Relaxed structures from a DFT study of Sn substituting for Al at the Σ5 (310)[001] symmetric tilt grain boundary in CsCl-type NiAl

They can include metastable forms and reference structures, such as a clean host or a free molecule. Learned potentials proposed many of the starting structures, and made any amorphous part.

A periodic cell (Al83Ni84Sn), relaxed in r2SCAN with the first 24 atoms held:
168
Lattice="8.5913 0 0 0 9.056 0 0 0 26.1439" pbc="T T T"
Ni 0 1.01 0
Ni 2.864 1.01 0
Ni 5.728 1.01 0
Al 1.432 5.395 0
Al 4.296 5.395 0
Al 7.159 5.395 0
Ni 0 7.196 1.179
Ni 2.864 7.196 1.179
Ni 5.728 7.196 1.179
Al 1.432 2.71 1.275
Al 4.296 2.71 1.275
Al 7.159 2.71 1.275
Al 1.432 0.002 1.853
Al 4.296 0.002 1.853
Al 7.159 0.002 1.853
Al 1.432 0.002 24.291
Al 4.296 0.002 24.291
Al 7.159 0.002 24.291
Al 1.432 2.71 24.869
Al 4.296 2.71 24.869
Al 7.159 2.71 24.869
Ni 0 7.196 24.965
Ni 2.864 7.196 24.965
Ni 5.728 7.196 24.965
Ni 0 4.569 2.006
Ni 2.864 4.569 2.006
Ni 5.728 4.57 2.006
Al 1.432 6.338 2.909
Al 4.296 6.338 2.91
Al 7.16 6.338 2.91
Ni 0 1.766 2.963
Ni 2.864 1.766 2.963
Ni 5.727 1.767 2.966
Ni 0.002 8.172 3.731
Ni 2.865 8.171 3.731
Ni 5.729 8.172 3.732
Al 1.433 3.618 3.847
Al 4.296 3.618 3.847
Al 7.161 3.618 3.847
Al 1.433 0.888 4.731
Al 4.296 0.888 4.731
Al 7.161 0.888 4.731
Ni 0.003 5.437 4.72
Ni 2.865 5.437 4.72
Ni 5.729 5.437 4.719
Al 1.434 7.263 5.579
Al 4.297 7.263 5.578
Al 7.162 7.263 5.578
Ni 0.003 2.691 5.672
Ni 2.865 2.691 5.673
Ni 5.73 2.691 5.671
Al 1.434 4.52 6.528
Al 4.297 4.521 6.525
Al 7.162 4.521 6.525
Ni 0.004 9.048 6.523
Ni 2.864 9.048 6.523
Ni 5.73 9.048 6.522
Ni 0.003 6.353 7.378
Ni 2.865 6.353 7.378
Ni 5.73 6.352 7.375
Al 1.434 1.778 7.474
Al 4.297 1.778 7.471
Al 7.163 1.778 7.471
Ni 0 3.607 8.338
Ni 2.869 3.607 8.338
Ni 5.73 3.604 8.329
Al 1.435 8.155 8.324
Al 4.3 8.154 8.318
Al 7.162 8.154 8.318
Al 1.435 5.429 9.201
Al 4.307 5.43 9.198
Al 7.154 5.43 9.198
Ni 2.871 0.864 9.328
Ni 5.73 0.866 9.319
Ni 8.589 0.864 9.328
Al 1.435 2.69 10.132
Al 4.309 2.699 10.138
Al 7.153 2.699 10.138
Ni 2.874 7.273 10.09
Ni 5.732 7.277 10.09
Ni 8.589 7.273 10.089
Ni 2.903 4.495 11.004
Ni 8.56 4.495 11.004
Ni 5.731 4.473 11.054
Al 4.306 9.031 11.203
Al 7.156 9.031 11.203
Al 1.435 9.05 11.206
Al 4.306 6.34 11.796
Al 7.158 6.34 11.796
Al 1.436 6.375 11.781
Ni 2.911 1.827 11.877
Ni 5.731 1.841 11.888
Ni 8.551 1.827 11.877
Sn 1.437 3.699 13.074
Al 4.353 3.652 13.074
Al 7.112 3.652 13.074
Ni 0.005 8.037 13.073
Ni 2.869 8.037 13.072
Ni 5.732 8.043 13.072
Ni 2.912 1.825 14.271
Ni 5.732 1.84 14.259
Ni 8.553 1.825 14.271
Al 4.307 6.339 14.351
Al 7.159 6.339 14.35
Al 1.437 6.374 14.365
Al 1.437 9.049 14.941
Al 4.307 9.029 14.944
Al 7.157 9.029 14.944
Ni 2.904 4.494 15.143
Ni 5.732 4.472 15.093
Ni 8.561 4.494 15.143
Al 1.437 2.689 16.014
Al 4.31 2.698 16.009
Al 7.154 2.698 16.009
Ni 2.875 7.27 16.059
Ni 5.732 7.274 16.058
Ni 8.589 7.27 16.058
Ni 2.873 0.863 16.819
Ni 5.732 0.864 16.828
Ni 8.59 0.863 16.819
Al 1.436 5.428 16.945
Al 4.308 5.429 16.948
Al 7.155 5.429 16.948
Ni 0.001 3.606 17.809
Ni 2.87 3.606 17.809
Ni 5.731 3.603 17.818
Al 1.436 8.154 17.822
Al 4.3 8.152 17.828
Al 7.163 8.152 17.828
Al 1.435 1.777 18.672
Al 4.298 1.777 18.675
Al 7.164 1.777 18.675
Ni 0.004 6.351 18.769
Ni 2.866 6.351 18.769
Ni 5.731 6.35 18.772
Al 1.435 4.519 19.617
Al 4.297 4.52 19.621
Al 7.163 4.52 19.621
Ni 0.004 9.047 19.622
Ni 2.865 9.047 19.622
Ni 5.73 9.048 19.623
Ni 0.004 2.691 20.472
Ni 2.865 2.691 20.472
Ni 5.73 2.691 20.474
Al 1.434 7.262 20.566
Al 4.297 7.262 20.567
Al 7.162 7.262 20.567
Al 1.433 0.888 21.414
Al 4.296 0.888 21.414
Al 7.162 0.888 21.414
Ni 0.003 5.436 21.425
Ni 2.865 5.436 21.425
Ni 5.729 5.436 21.425
Al 1.433 3.618 22.297
Al 4.296 3.618 22.297
Al 7.161 3.618 22.297
Ni 0.001 8.172 22.413
Ni 2.865 8.172 22.413
Ni 5.729 8.172 22.412
Ni 0 1.767 23.18
Ni 2.864 1.767 23.18
Ni 5.728 1.768 23.177
Al 1.433 6.338 23.235
Al 4.296 6.338 23.235
Al 7.16 6.338 23.234
Ni 0 4.57 24.138
Ni 2.864 4.57 24.138
Ni 5.728 4.57 24.138

A periodic cell (Al83Ni84Sn), relaxed in r2SCAN with the first 24 atoms held:
168
Lattice="8.5913 0 0 0 9.056 0 0 0 26.1439" pbc="T T T"
Ni 0 1.01 0
Ni 2.864 1.01 0
Ni 5.728 1.01 0
Al 1.432 5.395 0
Al 4.296 5.395 0
Al 7.159 5.395 0
Ni 0 7.196 1.179
Ni 2.864 7.196 1.179
Ni 5.728 7.196 1.179
Al 1.432 2.71 1.275
Al 4.296 2.71 1.275
Al 7.159 2.71 1.275
Al 1.432 0.002 1.853
Al 4.296 0.002 1.853
Al 7.159 0.002 1.853
Al 1.432 0.002 24.291
Al 4.296 0.002 24.291
Al 7.159 0.002 24.291
Al 1.432 2.71 24.869
Al 4.296 2.71 24.869
Al 7.159 2.71 24.869
Ni 0 7.196 24.965
Ni 2.864 7.196 24.965
Ni 5.728 7.196 24.965
Ni 0 4.574 2.005
Ni 2.864 4.574 2.005
Ni 5.728 4.574 2.005
Al 1.432 6.346 2.91
Al 4.296 6.347 2.91
Al 7.16 6.346 2.91
Ni 0 1.772 2.967
Ni 2.864 1.772 2.967
Ni 5.727 1.773 2.968
Ni 0.001 8.181 3.733
Ni 2.865 8.181 3.734
Ni 5.729 8.181 3.734
Al 1.433 3.629 3.847
Al 4.296 3.629 3.846
Al 7.161 3.629 3.846
Al 1.432 0.901 4.738
Al 4.296 0.901 4.737
Al 7.16 0.901 4.737
Ni 0.003 5.455 4.718
Ni 2.864 5.455 4.718
Ni 5.729 5.455 4.714
Al 1.433 7.282 5.584
Al 4.296 7.281 5.584
Al 7.162 7.281 5.584
Ni 0.004 2.709 5.674
Ni 2.863 2.709 5.674
Ni 5.729 2.711 5.67
Ni 0.002 0.013 6.535
Ni 2.865 0.013 6.535
Ni 5.729 0.009 6.535
Al 1.434 4.546 6.523
Al 4.295 4.549 6.518
Al 7.164 4.549 6.518
Ni 0.003 6.377 7.387
Ni 2.864 6.377 7.388
Ni 5.729 6.378 7.384
Al 1.434 1.803 7.486
Al 4.3 1.804 7.472
Al 7.159 1.804 7.472
Ni 0 3.645 8.324
Ni 2.867 3.645 8.324
Ni 5.73 3.655 8.308
Al 1.435 8.181 8.329
Al 4.299 8.181 8.336
Al 7.162 8.181 8.336
Al 1.435 5.458 9.214
Al 4.306 5.463 9.211
Al 7.155 5.463 9.211
Ni 2.896 0.916 9.332
Ni 5.73 0.892 9.339
Ni 8.564 0.916 9.333
Al 1.435 2.781 10.136
Al 4.324 2.763 10.108
Al 7.137 2.763 10.108
Ni 2.884 7.273 10.106
Ni 5.731 7.312 10.119
Ni 8.58 7.273 10.106
Ni 2.893 4.522 11.048
Ni 8.569 4.523 11.048
Ni 5.731 4.527 11.064
Al 4.342 0.028 11.263
Al 7.119 0.028 11.263
Sn 1.435 0.046 11.382
Al 1.436 6.299 11.827
Al 4.308 6.365 11.819
Al 7.155 6.365 11.819
Ni 5.73 1.931 11.875
Ni 2.95 1.999 11.868
Ni 8.51 1.999 11.869
Al 1.436 3.648 13.088
Al 4.311 3.675 13.096
Al 7.153 3.675 13.096
Ni 5.732 8.043 13.119
Ni 2.934 7.974 13.196
Ni 8.53 7.974 13.196
Ni 2.88 1.795 14.248
Ni 5.732 1.802 14.244
Ni 8.584 1.795 14.249
Al 1.437 6.289 14.377
Al 4.316 6.292 14.38
Al 7.149 6.292 14.38
Al 1.436 9.007 14.99
Al 4.313 9.01 14.99
Al 7.151 9.009 14.99
Ni 0.002 4.432 15.107
Ni 2.871 4.432 15.107
Ni 5.732 4.43 15.106
Al 1.437 2.661 15.984
Al 4.301 2.663 15.994
Al 7.162 2.663 15.995
Ni 0 7.242 16.064
Ni 2.873 7.242 16.064
Ni 5.732 7.236 16.089
Ni 0.002 0.848 16.838
Ni 2.87 0.848 16.838
Ni 5.731 0.848 16.844
Al 1.436 5.392 16.944
Al 4.298 5.39 16.95
Al 7.165 5.39 16.95
Ni 0.006 3.57 17.804
Ni 2.865 3.57 17.804
Ni 5.731 3.571 17.807
Al 1.435 8.129 17.831
Al 4.296 8.129 17.838
Al 7.166 8.129 17.838
Al 1.435 1.756 18.68
Al 4.298 1.758 18.683
Al 7.163 1.758 18.683
Ni 0.005 6.325 18.768
Ni 2.864 6.325 18.768
Ni 5.73 6.325 18.771
Al 1.434 4.498 19.617
Al 4.297 4.497 19.617
Al 7.163 4.497 19.617
Ni 0.004 9.029 19.632
Ni 2.864 9.028 19.632
Ni 5.73 9.03 19.631
Ni 0.003 2.676 20.476
Ni 2.865 2.676 20.476
Ni 5.73 2.676 20.477
Al 1.434 7.243 20.567
Al 4.297 7.244 20.567
Al 7.162 7.244 20.567
Al 1.433 0.876 21.419
Al 4.297 0.876 21.418
Al 7.161 0.876 21.418
Ni 0.002 5.421 21.425
Ni 2.865 5.421 21.425
Ni 5.729 5.422 21.422
Al 1.433 3.609 22.298
Al 4.297 3.609 22.298
Al 7.161 3.609 22.298
Ni 0.001 8.162 22.413
Ni 2.865 8.162 22.412
Ni 5.729 8.162 22.412
Ni 0 1.762 23.18
Ni 2.864 1.762 23.18
Ni 5.728 1.762 23.18
Al 1.432 6.332 23.235
Al 4.296 6.332 23.235
Al 7.16 6.332 23.235
Ni 0 4.567 24.138
Ni 2.864 4.567 24.138
Ni 5.728 4.567 24.137

A periodic cell (Al83Ni84Sn), relaxed in r2SCAN with the first 24 atoms held:
168
Lattice="8.5913 0 0 0 9.056 0 0 0 26.1439" pbc="T T T"
Ni 0 1.01 0
Ni 2.864 1.01 0
Ni 5.728 1.01 0
Al 1.432 5.395 0
Al 4.296 5.395 0
Al 7.159 5.395 0
Ni 0 7.196 1.179
Ni 2.864 7.196 1.179
Ni 5.728 7.196 1.179
Al 1.432 2.71 1.275
Al 4.296 2.71 1.275
Al 7.159 2.71 1.275
Al 1.432 0.002 1.853
Al 4.296 0.002 1.853
Al 7.159 0.002 1.853
Al 1.432 0.002 24.291
Al 4.296 0.002 24.291
Al 7.159 0.002 24.291
Al 1.432 2.71 24.869
Al 4.296 2.71 24.869
Al 7.159 2.71 24.869
Ni 0 7.196 24.965
Ni 2.864 7.196 24.965
Ni 5.728 7.196 24.965
Ni 0 4.569 2.005
Ni 2.864 4.569 2.005
Ni 5.728 4.569 2.006
Al 1.432 6.336 2.91
Al 4.296 6.336 2.91
Al 7.16 6.336 2.91
Ni 0 1.766 2.958
Ni 2.864 1.766 2.959
Ni 5.727 1.768 2.962
Ni 0.002 8.169 3.73
Ni 2.865 8.169 3.73
Ni 5.729 8.169 3.73
Al 1.433 3.617 3.846
Al 4.296 3.618 3.846
Al 7.161 3.618 3.846
Al 1.433 0.888 4.723
Al 4.295 0.887 4.722
Al 7.162 0.887 4.722
Ni 0.003 5.433 4.725
Ni 2.864 5.432 4.725
Ni 5.729 5.432 4.721
Al 1.433 7.258 5.578
Al 4.296 7.258 5.575
Al 7.162 7.258 5.575
Ni 0.003 2.688 5.668
Ni 2.864 2.688 5.668
Ni 5.729 2.688 5.665
Al 1.434 4.51 6.53
Al 4.296 4.513 6.528
Al 7.163 4.513 6.528
Ni 5.729 9.048 6.502
Ni 0.005 9.05 6.508
Ni 2.862 9.05 6.508
Ni 0.002 6.346 7.379
Ni 2.866 6.346 7.379
Ni 5.729 6.342 7.372
Al 1.434 1.777 7.47
Al 4.298 1.774 7.462
Al 7.161 1.774 7.462
Ni 2.871 3.588 8.349
Ni 5.73 3.592 8.332
Ni 8.588 3.588 8.348
Al 1.435 8.156 8.309
Al 4.303 8.159 8.293
Al 7.158 8.159 8.293
Al 1.435 5.404 9.181
Al 4.307 5.416 9.203
Al 7.153 5.415 9.203
Ni 0.002 0.873 9.314
Ni 2.866 0.873 9.314
Ni 5.73 0.863 9.312
Ni 2.911 7.288 10.043
Ni 8.552 7.288 10.042
Al 4.315 2.674 10.145
Al 7.147 2.674 10.145
Ni 5.731 7.284 10.061
Al 1.435 2.703 10.165
Ni 2.951 4.418 11.049
Ni 8.512 4.418 11.049
Ni 5.731 4.454 11.06
Al 1.435 0.024 11.184
Al 4.303 9.039 11.195
Al 7.158 9.039 11.195
Al 4.349 6.347 11.788
Al 7.114 6.347 11.788
Ni 2.881 1.838 11.902
Ni 5.731 1.831 11.905
Ni 8.58 1.838 11.902
Sn 1.436 6.309 11.871
Al 1.437 3.579 13.109
Al 4.304 3.654 13.088
Al 7.16 3.654 13.088
Ni 2.937 8.129 13.128
Ni 5.732 8.061 13.081
Ni 8.527 8.13 13.128
Ni 2.885 1.829 14.265
Ni 8.579 1.829 14.265
Ni 5.732 1.855 14.265
Al 1.437 6.345 14.447
Al 4.304 6.343 14.355
Al 7.162 6.343 14.355
Al 4.318 9.046 14.976
Al 7.146 9.046 14.976
Al 1.436 9.051 14.973
Ni 0.003 4.467 15.101
Ni 2.87 4.467 15.101
Ni 5.732 4.477 15.099
Al 1.436 2.697 15.996
Al 4.303 2.705 16.004
Al 7.161 2.705 16.005
Ni 2.887 7.285 16.072
Ni 5.732 7.265 16.072
Ni 8.577 7.285 16.072
Ni 0 0.879 16.84
Ni 2.872 0.879 16.84
Ni 5.731 0.881 16.842
Al 4.3 5.423 16.941
Al 7.163 5.423 16.941
Al 1.436 5.42 16.956
Ni 0.003 3.603 17.809
Ni 2.868 3.603 17.809
Ni 5.731 3.606 17.816
Al 1.435 8.16 17.83
Al 4.304 8.159 17.838
Al 7.158 8.159 17.838
Al 1.435 1.784 18.681
Al 4.299 1.784 18.684
Al 7.162 1.784 18.684
Ni 5.73 6.347 18.769
Ni 0.002 6.353 18.764
Ni 2.867 6.353 18.764
Al 1.434 4.522 19.62
Al 4.296 4.522 19.62
Al 7.164 4.522 19.62
Ni 0.003 9.052 19.628
Ni 2.865 9.052 19.628
Ni 5.73 9.053 19.633
Ni 0.003 2.696 20.478
Ni 2.865 2.696 20.478
Ni 5.73 2.697 20.48
Al 1.434 7.262 20.564
Al 4.297 7.262 20.566
Al 7.162 7.262 20.566
Al 1.433 0.891 21.418
Al 4.296 0.891 21.418
Al 7.162 0.891 21.418
Ni 0.003 5.438 21.425
Ni 2.864 5.438 21.425
Ni 5.729 5.437 21.424
Al 1.433 3.621 22.3
Al 4.296 3.621 22.3
Al 7.161 3.621 22.3
Ni 0.001 8.172 22.412
Ni 2.864 8.172 22.412
Ni 5.729 8.173 22.412
Ni 0 1.768 23.182
Ni 2.864 1.768 23.182
Ni 5.728 1.77 23.18
Al 1.432 6.339 23.235
Al 4.296 6.339 23.234
Al 7.16 6.339 23.234
Ni 0 4.571 24.141
Ni 2.864 4.571 24.141
Ni 5.728 4.571 24.139

A periodic cell (Al83Ni84Sn), relaxed in r2SCAN with the first 24 atoms held:
168
Lattice="8.5913 0 0 0 9.056 0 0 0 26.1439" pbc="T T T"
Ni 0 1.01 0
Ni 2.864 1.01 0
Ni 5.728 1.01 0
Al 1.432 5.395 0
Al 4.296 5.395 0
Al 7.159 5.395 0
Ni 0 7.196 1.179
Ni 2.864 7.196 1.179
Ni 5.728 7.196 1.179
Al 1.432 2.71 1.275
Al 4.296 2.71 1.275
Al 7.159 2.71 1.275
Al 1.432 0.002 1.853
Al 4.296 0.002 1.853
Al 7.159 0.002 1.853
Al 1.432 0.002 24.291
Al 4.296 0.002 24.291
Al 7.159 0.002 24.291
Al 1.432 2.71 24.869
Al 4.296 2.71 24.869
Al 7.159 2.71 24.869
Ni 0 7.196 24.965
Ni 2.864 7.196 24.965
Ni 5.728 7.196 24.965
Ni 0 4.568 2.004
Ni 2.864 4.568 2.004
Ni 5.728 4.569 2.004
Al 1.432 6.335 2.906
Al 4.295 6.336 2.905
Al 7.161 6.336 2.905
Ni 0 1.764 2.965
Ni 2.863 1.764 2.966
Ni 5.727 1.762 2.963
Ni 0.003 8.165 3.733
Ni 2.864 8.165 3.733
Ni 5.729 8.166 3.731
Al 1.433 3.614 3.845
Al 4.298 3.614 3.843
Al 7.159 3.614 3.843
Al 1.433 0.88 4.729
Al 4.295 0.879 4.729
Al 7.161 0.88 4.729
Ni 0.003 5.433 4.713
Ni 2.864 5.433 4.712
Ni 5.729 5.436 4.709
Al 1.433 7.252 5.582
Al 4.297 7.253 5.576
Al 7.161 7.253 5.576
Ni 2.87 2.684 5.665
Ni 5.729 2.677 5.664
Ni 8.588 2.684 5.664
Al 1.434 4.513 6.52
Al 4.308 4.518 6.51
Al 7.151 4.518 6.51
Ni 0.001 9.031 6.523
Ni 2.866 9.031 6.524
Ni 5.729 9.037 6.513
Al 1.434 1.763 7.442
Ni 0 6.338 7.38
Ni 2.868 6.338 7.38
Ni 5.73 6.344 7.376
Al 4.301 1.766 7.471
Al 7.158 1.766 7.471
Ni 2.917 3.637 8.296
Ni 5.73 3.602 8.331
Ni 8.543 3.637 8.296
Al 1.435 8.147 8.33
Al 4.304 8.133 8.315
Al 7.157 8.134 8.315
Al 4.312 5.427 9.216
Al 7.149 5.427 9.217
Al 1.435 5.456 9.205
Ni 2.923 0.809 9.332
Ni 5.73 0.85 9.331
Ni 8.537 0.809 9.332
Ni 2.873 7.261 10.109
Ni 5.731 7.268 10.088
Ni 8.59 7.262 10.11
Sn 1.435 2.706 10.174
Al 4.342 2.694 10.161
Al 7.12 2.694 10.161
Ni 2.948 4.516 11.103
Ni 5.731 4.476 11.083
Ni 8.515 4.517 11.102
Al 1.435 9.002 11.246
Al 4.317 9.017 11.22
Al 7.144 9.017 11.22
Al 1.436 6.324 11.811
Al 4.318 6.354 11.816
Al 7.145 6.354 11.816
Ni 5.731 1.829 11.921
Ni 2.945 1.796 11.957
Ni 8.516 1.796 11.957
Al 1.437 3.657 13.136
Al 4.308 3.656 13.105
Al 7.157 3.656 13.105
Ni 0 8.039 13.091
Ni 2.873 8.04 13.091
Ni 5.732 8.041 13.107
Ni 0.004 1.865 14.297
Ni 2.87 1.865 14.297
Ni 5.733 1.857 14.279
Al 1.437 6.344 14.362
Al 4.301 6.344 14.367
Al 7.164 6.344 14.367
Al 1.437 9.053 14.944
Al 4.298 9.053 14.95
Al 7.166 9.053 14.95
Ni 0 4.487 15.109
Ni 2.874 4.487 15.109
Ni 5.732 4.484 15.102
Al 1.437 2.719 16.02
Al 4.303 2.716 16.015
Al 7.161 2.716 16.015
Ni 0.007 7.285 16.056
Ni 2.867 7.285 16.056
Ni 5.732 7.287 16.059
Ni 0.004 0.88 16.831
Ni 2.868 0.88 16.832
Ni 5.732 0.879 16.831
Al 1.436 5.435 16.943
Al 4.301 5.436 16.944
Al 7.162 5.436 16.944
Ni 0.002 3.619 17.822
Ni 2.869 3.619 17.822
Ni 5.731 3.617 17.82
Al 1.436 8.162 17.825
Al 4.299 8.162 17.825
Al 7.164 8.162 17.825
Al 1.435 1.789 18.679
Al 4.299 1.789 18.679
Al 7.162 1.789 18.679
Ni 0.003 6.358 18.766
Ni 2.866 6.358 18.766
Ni 5.73 6.359 18.767
Ni 0.003 0 19.618
Ni 2.866 0 19.618
Ni 5.73 -0.001 19.619
Al 1.435 4.53 19.624
Al 4.299 4.53 19.624
Al 7.161 4.53 19.624
Ni 0.002 2.7 20.477
Ni 2.866 2.7 20.477
Ni 5.73 2.699 20.477
Al 1.434 7.269 20.564
Al 4.297 7.268 20.565
Al 7.162 7.268 20.564
Al 1.433 0.892 21.413
Al 4.297 0.892 21.413
Al 7.161 0.892 21.413
Ni 0.002 5.443 21.428
Ni 2.865 5.443 21.428
Ni 5.729 5.443 21.428
Al 1.433 3.623 22.3
Al 4.297 3.623 22.299
Al 7.16 3.623 22.299
Ni 0.001 8.175 22.412
Ni 2.865 8.175 22.412
Ni 5.729 8.175 22.412
Ni 0 1.77 23.178
Ni 2.864 1.77 23.178
Ni 5.728 1.77 23.178
Al 1.433 6.342 23.235
Al 4.296 6.342 23.235
Al 7.16 6.342 23.235
Ni 0 4.572 24.139
Ni 2.864 4.572 24.14
Ni 5.728 4.572 24.14

A slab (Al83Ni84Sn, net moment 1.6 μB), relaxed in r2SCAN with the first 24 atoms held:
168
Lattice="8.5913 0 0 0 9.056 0 0 0 38.56" pbc="T T F"
Al 1.433 8.987 15.665
Al 4.297 8.987 15.665
Al 7.16 8.987 15.665
Al 1.433 2.622 16.239
Al 4.297 2.622 16.239
Al 7.16 2.622 16.239
Ni 0.001 7.125 16.329
Ni 2.865 7.125 16.329
Ni 5.728 7.125 16.329
Ni 0.001 0.925 17.533
Ni 2.865 0.925 17.533
Ni 5.728 0.925 17.533
Al 1.433 5.325 17.505
Al 4.297 5.325 17.505
Al 7.16 5.325 17.505
Ni 0.001 7.131 18.692
Ni 2.865 7.131 18.692
Ni 5.728 7.131 18.692
Al 1.433 2.632 18.786
Al 4.297 2.632 18.786
Al 7.16 2.632 18.786
Al 1.433 8.985 19.389
Al 4.297 8.985 19.389
Al 7.16 8.985 19.389
Sn 1.434 8.862 6.025
Al 4.328 8.822 6.528
Al 7.132 8.821 6.529
Ni 0.012 4.558 6.652
Ni 2.854 4.559 6.652
Ni 5.729 4.558 6.651
Al 1.434 2.702 7.252
Al 4.29 2.716 7.262
Al 7.169 2.716 7.262
Ni 0.004 7.135 7.42
Ni 2.865 7.135 7.419
Ni 5.73 7.115 7.406
Ni 5.73 0.889 8.138
Ni 0.003 0.852 8.156
Ni 2.865 0.852 8.156
Al 1.434 5.367 8.346
Al 4.291 5.368 8.338
Al 7.168 5.369 8.338
Al 1.434 8.083 9.135
Ni 0.004 3.5 9.21
Ni 2.864 3.499 9.211
Ni 5.73 3.507 9.211
Al 4.303 8.07 9.174
Al 7.157 8.069 9.174
Al 1.435 1.694 10.027
Al 4.296 1.692 10.023
Al 7.164 1.692 10.023
Ni 5.729 6.275 10.148
Ni 0.006 6.278 10.159
Ni 2.861 6.278 10.159
Al 1.434 4.429 10.989
Al 4.298 4.434 10.987
Al 7.161 4.434 10.987
Ni 0.004 8.956 10.98
Ni 2.864 8.956 10.979
Ni 5.73 8.958 11.002
Ni 0 2.6 11.849
Ni 2.868 2.6 11.849
Ni 5.729 2.596 11.846
Al 1.434 7.184 11.937
Al 4.302 7.18 11.937
Al 7.156 7.18 11.937
Al 1.433 0.807 12.775
Al 4.294 0.803 12.776
Al 7.164 0.803 12.776
Ni 0.003 5.359 12.787
Ni 2.864 5.36 12.788
Ni 5.729 5.352 12.798
Al 1.434 3.54 13.665
Al 4.296 3.54 13.665
Al 7.162 3.54 13.665
Ni 0.002 8.097 13.773
Ni 2.865 8.097 13.773
Ni 5.73 8.098 13.781
Ni 0.001 1.691 14.535
Ni 2.865 1.691 14.535
Ni 5.729 1.694 14.53
Al 1.433 6.259 14.605
Al 4.297 6.259 14.604
Al 7.161 6.259 14.604
Ni 0.002 4.487 15.505
Ni 2.865 4.487 15.505
Ni 5.729 4.486 15.503
Ni 0.002 4.507 19.497
Ni 2.865 4.507 19.498
Ni 5.729 4.506 19.501
Al 1.433 6.271 20.427
Al 4.297 6.27 20.428
Al 7.161 6.271 20.427
Ni 0.001 1.699 20.487
Ni 2.865 1.699 20.488
Ni 5.729 1.699 20.489
Al 1.434 3.563 21.346
Al 4.297 3.563 21.346
Al 7.162 3.563 21.346
Ni 0.002 8.091 21.275
Ni 2.865 8.091 21.276
Ni 5.729 8.091 21.274
Ni 0.002 5.372 22.235
Ni 2.865 5.372 22.235
Ni 5.73 5.371 22.235
Al 1.433 0.815 22.254
Al 4.297 0.814 22.255
Al 7.161 0.814 22.254
Ni 0.003 2.645 23.15
Ni 2.866 2.645 23.15
Ni 5.73 2.644 23.148
Al 1.434 7.181 23.131
Al 4.298 7.181 23.131
Al 7.162 7.181 23.131
Al 1.434 4.464 24.049
Al 4.298 4.464 24.049
Al 7.162 4.464 24.049
Ni 0.003 8.975 24.059
Ni 2.866 8.975 24.059
Ni 5.73 8.975 24.06
Al 1.435 1.743 24.946
Al 4.299 1.743 24.946
Al 7.162 1.743 24.946
Ni 0.003 6.265 24.962
Ni 2.867 6.265 24.962
Ni 5.73 6.265 24.961
Ni 0.003 3.557 25.851
Ni 2.867 3.557 25.851
Ni 5.731 3.557 25.851
Al 1.435 8.072 25.862
Al 4.299 8.072 25.862
Al 7.163 8.072 25.862
Ni 0.003 0.859 26.746
Ni 2.867 0.859 26.746
Ni 5.731 0.86 26.747
Al 1.435 5.348 26.796
Al 4.299 5.348 26.796
Al 7.163 5.348 26.796
Al 1.436 2.678 27.667
Al 4.3 2.678 27.667
Al 7.163 2.678 27.667
Ni 0.004 7.143 27.661
Ni 2.868 7.143 27.661
Ni 5.731 7.144 27.661
Al 1.436 8.983 28.52
Al 4.299 8.983 28.52
Al 7.163 8.983 28.52
Ni 0.004 4.467 28.676
Ni 2.868 4.467 28.676
Ni 5.731 4.468 28.677
Ni 0.004 1.724 29.398
Ni 2.867 1.725 29.398
Ni 5.731 1.724 29.399
Al 1.436 6.289 29.57
Al 4.3 6.289 29.569
Al 7.163 6.289 29.569
Ni 0.004 8.129 30.23
Ni 2.867 8.129 30.23
Ni 5.731 8.129 30.23
Al 1.436 3.507 30.442
Al 4.3 3.507 30.442
Al 7.163 3.507 30.442
Al 1.436 0.707 31.292
Al 4.3 0.707 31.292
Al 7.164 0.707 31.291
Ni 0.004 2.458 32.029
Ni 2.868 2.458 32.029
Ni 5.731 2.457 32.029
